Relaxed structures: Pnma GeS(100) on R-3m RbLuSe2(11-20)

7 cells of GeS(100) on 2 of RbLuSe2(11-20), with [021] along [1-10-1]; the film is strained by +3.9% and −2.8% in the plane and +0.0% along its normal. The learned potential PET-MAD placed the film on the substrate, for up to three pairs of terminations. DFT then relaxed up to 6 Å on each side of the interface, with the rest of the substrate held and the rest of the film rigid, and the same atoms of each slab alone.

The interface (70 Ge, 18 Lu, 18 Rb, 70 S and 36 Se atoms), relaxed in r2SCAN+rVV10:
212
Lattice="2.3735 7.8894 0 -14.2408 0 0 0 0 57.6" pbc="T T F"
Rb -11.866 7.888 7.013
Rb -4.746 7.888 7.013
Se -11.673 2.526 7.284
Se -4.552 2.526 7.284
Se -7.32 5.357 7.28
Se -0.199 5.357 7.28
Lu -9.496 3.947 7.85
Lu -2.376 3.947 7.85
Lu -5.935 3.944 9.281
Lu 1.186 3.944 9.281
Rb -8.306 7.886 9.299
Rb -1.186 7.886 9.299
Se -8.233 2.31 9.523
Se -1.113 2.31 9.523
Se -10.756 5.582 9.52
Se -3.636 5.582 9.52
Se -11.86 2.43 11.486
Se -4.739 2.43 11.486
Se -7.129 5.458 11.485
Se -0.009 5.458 11.485
Lu -9.495 3.945 11.578
Lu -2.374 3.945 11.578
Rb -11.866 7.888 11.568
Rb -4.745 7.888 11.568
Rb -10.681 0 13.564
Rb -3.56 0 13.564
Se -8.307 2.42 13.564
Se -1.187 2.42 13.564
Lu -5.934 3.945 13.564
Lu 1.187 3.945 13.564
Se -10.681 5.47 13.564
Se -3.56 5.47 13.564
Rb -7.12 0 15.619
Rb 0 0 15.619
Se -11.867 2.42 15.619
Se -4.747 2.42 15.619
Lu -9.494 3.945 15.619
Lu -2.373 3.945 15.619
Se -7.12 5.47 15.619
Se 0 5.47 15.619
Rb -10.681 0 17.674
Rb -3.56 0 17.674
Se -8.307 2.42 17.674
Se -1.187 2.42 17.674
Lu -5.934 3.945 17.674
Lu 1.187 3.945 17.674
Se -10.681 5.47 17.674
Se -3.56 5.47 17.674
Rb -14.235 0 19.724
Se -11.867 2.423 19.721
Se -4.736 2.418 19.695
Lu -9.502 3.929 19.674
Lu -2.369 3.953 19.694
Se -7.129 5.446 19.736
Se 0.001 5.456 19.717
Rb -4.743 7.863 19.711
Se -8.281 2.334 21.723
Se -1.179 2.386 21.761
Lu -5.91 3.892 21.803
Se -10.688 5.494 21.761
Se -3.598 5.49 21.787
Rb -1.214 7.883 21.81
Lu 1.181 3.931 21.851
Rb -8.271 7.836 21.923
Lu -9.554 3.838 23.541
Lu -2.351 3.929 23.645
Se -11.784 2.43 23.768
Se -4.624 2.458 23.76
Se -0.138 5.458 23.756
Rb -0.069 0.019 23.865
Se -7.233 5.275 23.852
Rb -7.04 0.032 24.022
Ge -5.865 4.63 26.07
Ge -4.44 1.343 26.613
Ge -10.171 3.43 26.64
S -2.026 3.653 26.551
Ge -0.891 5.838 26.613
Ge -9.132 0.036 26.717
S -6.665 2.434 26.68
Ge 0.025 2.353 26.667
S -3.067 7.014 26.741
Ge -10.972 6.821 26.851
S -1.137 0.24 27.016
S -12.102 4.728 27.044
S -11.113 1.323 27.07
S -7.798 5.856 27.051
S -4.849 4.728 28.829
S -8.249 0.204 28.916
S -9.328 3.555 28.899
S -3.935 1.41 29.05
Ge -7.201 2.372 29.057
S 0.444 2.497 29.051
S -0.534 5.865 29.131
Ge -3.805 6.803 29.103
S -10.369 6.965 29.131
Ge -2.9 3.543 29.182
Ge -1.914 0.128 29.395
Ge -11.738 1.25 29.436
Ge -12.755 4.619 29.445
Ge -8.284 5.666 29.375
Ge -5.557 1.004 31.963
Ge -1.149 2.131 31.963
Ge -10.982 3.258 31.963
Ge -6.574 4.385 31.963
Ge -2.166 5.512 31.963
Ge -11.999 6.64 31.963
Ge -7.591 7.767 31.963
S -13.328 0.883 32.258
S -8.92 2.01 32.258
S -4.512 3.137 32.258
S -0.104 4.264 32.258
S -9.937 5.391 32.258
S -5.529 6.518 32.258
S -1.121 7.645 32.258
S -6.208 0.878 34.319
S -1.8 2.005 34.319
S -11.633 3.132 34.319
S -7.225 4.259 34.319
S -2.817 5.386 34.319
S 1.591 6.513 34.319
S -8.242 7.64 34.319
Ge -12.676 0.998 34.61
Ge -8.268 2.125 34.61
Ge -3.86 3.252 34.61
Ge 0.548 4.379 34.61
Ge -9.285 5.506 34.61
Ge -4.878 6.633 34.61
Ge -0.47 7.761 34.61
Ge -8.925 0.185 37.225
Ge -4.517 1.312 37.225
Ge -0.109 2.439 37.225
Ge -9.942 3.566 37.225
Ge -5.534 4.693 37.225
Ge -1.126 5.82 37.225
Ge -10.959 6.947 37.225
S -1.152 0.308 37.525
S -10.985 1.435 37.525
S -6.577 2.562 37.525
S -2.169 3.689 37.525
S -12.002 4.816 37.525
S -7.594 5.943 37.525
S -3.186 7.07 37.525
S -8.275 0.305 39.573
S -3.868 1.432 39.573
S 0.54 2.559 39.573
S -9.293 3.686 39.573
S -4.885 4.813 39.573
S -0.477 5.94 39.573
S -10.31 7.067 39.573
Ge -1.805 0.185 39.875
Ge -11.638 1.312 39.875
Ge -7.23 2.439 39.875
Ge -2.822 3.566 39.875
Ge -12.655 4.693 39.875
Ge -8.247 5.82 39.875
Ge -3.839 6.947 39.875
Ge -5.557 1.004 42.485
Ge -1.149 2.131 42.485
Ge -10.982 3.258 42.485
Ge -6.574 4.385 42.485
Ge -2.166 5.512 42.485
Ge -11.999 6.64 42.485
Ge -7.591 7.767 42.485
S -13.328 0.883 42.78
S -8.92 2.01 42.78
S -4.512 3.137 42.78
S -0.104 4.264 42.78
S -9.937 5.391 42.78
S -5.529 6.518 42.78
S -1.121 7.645 42.78
S -6.208 0.878 44.84
S -1.8 2.005 44.84
S -11.633 3.132 44.84
S -7.225 4.259 44.84
S -2.817 5.386 44.84
S 1.591 6.513 44.84
S -8.242 7.64 44.84
Ge -12.676 0.998 45.132
Ge -8.268 2.125 45.132
Ge -3.86 3.252 45.132
Ge 0.548 4.379 45.132
Ge -9.285 5.506 45.132
Ge -4.878 6.633 45.132
Ge -0.47 7.761 45.132
Ge -8.825 0.136 47.872
Ge -4.417 1.263 47.872
Ge -0.01 2.39 47.872
Ge -9.842 3.518 47.872
Ge -5.435 4.644 47.872
Ge -1.027 5.772 47.872
Ge -10.86 6.899 47.872
S -1.049 0.26 48.186
S -10.882 1.387 48.186
S -6.474 2.514 48.186
S -2.067 3.641 48.186
S -11.899 4.768 48.186
S -7.492 5.895 48.186
S -3.084 7.022 48.186
S -8.155 0.26 50.188
S -3.747 1.387 50.188
S 0.661 2.514 50.188
S -9.172 3.641 50.188
S -4.764 4.768 50.188
S -0.356 5.895 50.188
S -10.189 7.022 50.188
Ge -1.692 0.144 50.517
Ge -11.525 1.271 50.517
Ge -7.117 2.398 50.517
Ge -2.709 3.525 50.517
Ge -12.542 4.652 50.517
Ge -8.134 5.779 50.517
Ge -3.726 6.906 50.517

The strained slab of Pnma GeS(100) alone (70 Ge and 70 S atoms), relaxed in r2SCAN+rVV10:
140
Lattice="2.3735 7.8894 0 -14.2408 0 0 0 0 38.4" pbc="T T F"
Ge -8.92 0.068 7.274
Ge -4.513 1.196 7.274
Ge -0.104 2.323 7.274
Ge -9.938 3.449 7.274
Ge -5.529 4.577 7.274
Ge -1.122 5.704 7.274
Ge -10.955 6.831 7.274
S -1.138 0.185 7.572
S -10.971 1.312 7.572
S -6.564 2.44 7.572
S -2.155 3.566 7.572
S -11.988 4.694 7.572
S -7.581 5.82 7.572
S -3.173 6.948 7.572
S -8.275 0.184 9.604
S -3.866 1.31 9.604
S 0.541 2.438 9.604
S -9.292 3.565 9.604
S -4.884 4.692 9.604
S -0.476 5.819 9.604
S -10.309 6.945 9.604
Ge -1.81 0.063 9.906
Ge -11.644 1.19 9.906
Ge -7.236 2.317 9.906
Ge -2.828 3.444 9.906
Ge -12.661 4.571 9.906
Ge -8.252 5.698 9.906
Ge -3.845 6.825 9.906
Ge -5.642 0.935 12.605
Ge -1.234 2.062 12.605
Ge -11.067 3.189 12.605
Ge -6.659 4.317 12.605
Ge -2.252 5.444 12.605
Ge -12.084 6.571 12.605
Ge -7.677 7.698 12.605
S -13.413 0.814 12.899
S -9.005 1.941 12.899
S -4.597 3.068 12.899
S -0.189 4.195 12.899
S -10.022 5.322 12.899
S -5.615 6.449 12.899
S -1.207 7.576 12.899
S -6.293 0.809 14.96
S -1.885 1.936 14.96
S -11.718 3.063 14.96
S -7.311 4.19 14.96
S -2.903 5.317 14.96
S 1.505 6.444 14.96
S -8.328 7.572 14.96
Ge -12.761 0.929 15.252
Ge -8.354 2.056 15.252
Ge -3.946 3.184 15.252
Ge 0.462 4.311 15.252
Ge -9.371 5.438 15.252
Ge -4.963 6.565 15.252
Ge -0.555 7.692 15.252
Ge -9.01 0.116 17.867
Ge -4.602 1.243 17.867
Ge -0.195 2.37 17.867
Ge -10.027 3.497 17.867
Ge -5.62 4.624 17.867
Ge -1.212 5.751 17.867
Ge -11.045 6.878 17.867
S -1.237 0.239 18.167
S -11.07 1.366 18.167
S -6.662 2.493 18.167
S -2.254 3.62 18.167
S -12.087 4.747 18.167
S -7.679 5.874 18.167
S -3.272 7.001 18.167
S -8.361 0.236 20.215
S -3.953 1.363 20.215
S 0.455 2.49 20.215
S -9.378 3.617 20.215
S -4.97 4.744 20.215
S -0.562 5.871 20.215
S -10.395 6.998 20.215
Ge -1.89 0.116 20.517
Ge -11.723 1.243 20.517
Ge -7.315 2.37 20.517
Ge -2.908 3.497 20.517
Ge -12.74 4.624 20.517
Ge -8.333 5.751 20.517
Ge -3.925 6.878 20.517
Ge -5.642 0.935 23.127
Ge -1.234 2.062 23.127
Ge -11.067 3.189 23.127
Ge -6.659 4.317 23.127
Ge -2.252 5.444 23.127
Ge -12.084 6.571 23.127
Ge -7.677 7.698 23.127
S -13.413 0.814 23.421
S -9.005 1.941 23.421
S -4.597 3.068 23.421
S -0.189 4.195 23.421
S -10.022 5.322 23.421
S -5.615 6.449 23.421
S -1.207 7.576 23.421
S -6.293 0.809 25.482
S -1.885 1.936 25.482
S -11.718 3.063 25.482
S -7.311 4.19 25.482
S -2.903 5.317 25.482
S 1.505 6.444 25.482
S -8.328 7.572 25.482
Ge -12.761 0.929 25.774
Ge -8.354 2.056 25.774
Ge -3.946 3.184 25.774
Ge 0.462 4.311 25.774
Ge -9.371 5.438 25.774
Ge -4.963 6.565 25.774
Ge -0.555 7.692 25.774
Ge -8.911 0.068 28.514
Ge -4.503 1.195 28.514
Ge -0.095 2.322 28.514
Ge -9.928 3.449 28.514
Ge -5.52 4.576 28.514
Ge -1.112 5.703 28.514
Ge -10.945 6.83 28.514
S -1.135 0.191 28.828
S -10.968 1.318 28.828
S -6.56 2.445 28.828
S -2.152 3.572 28.828
S -11.985 4.699 28.828
S -7.577 5.826 28.828
S -3.169 6.953 28.828
S -8.24 0.191 30.83
S -3.832 1.318 30.83
S 0.576 2.445 30.83
S -9.257 3.572 30.83
S -4.849 4.699 30.83
S -0.442 5.826 30.83
S -10.275 6.953 30.83
Ge -1.777 0.075 31.159
Ge -11.61 1.202 31.159
Ge -7.202 2.329 31.159
Ge -2.795 3.456 31.159
Ge -12.627 4.583 31.159
Ge -8.22 5.71 31.159
Ge -3.812 6.837 31.159
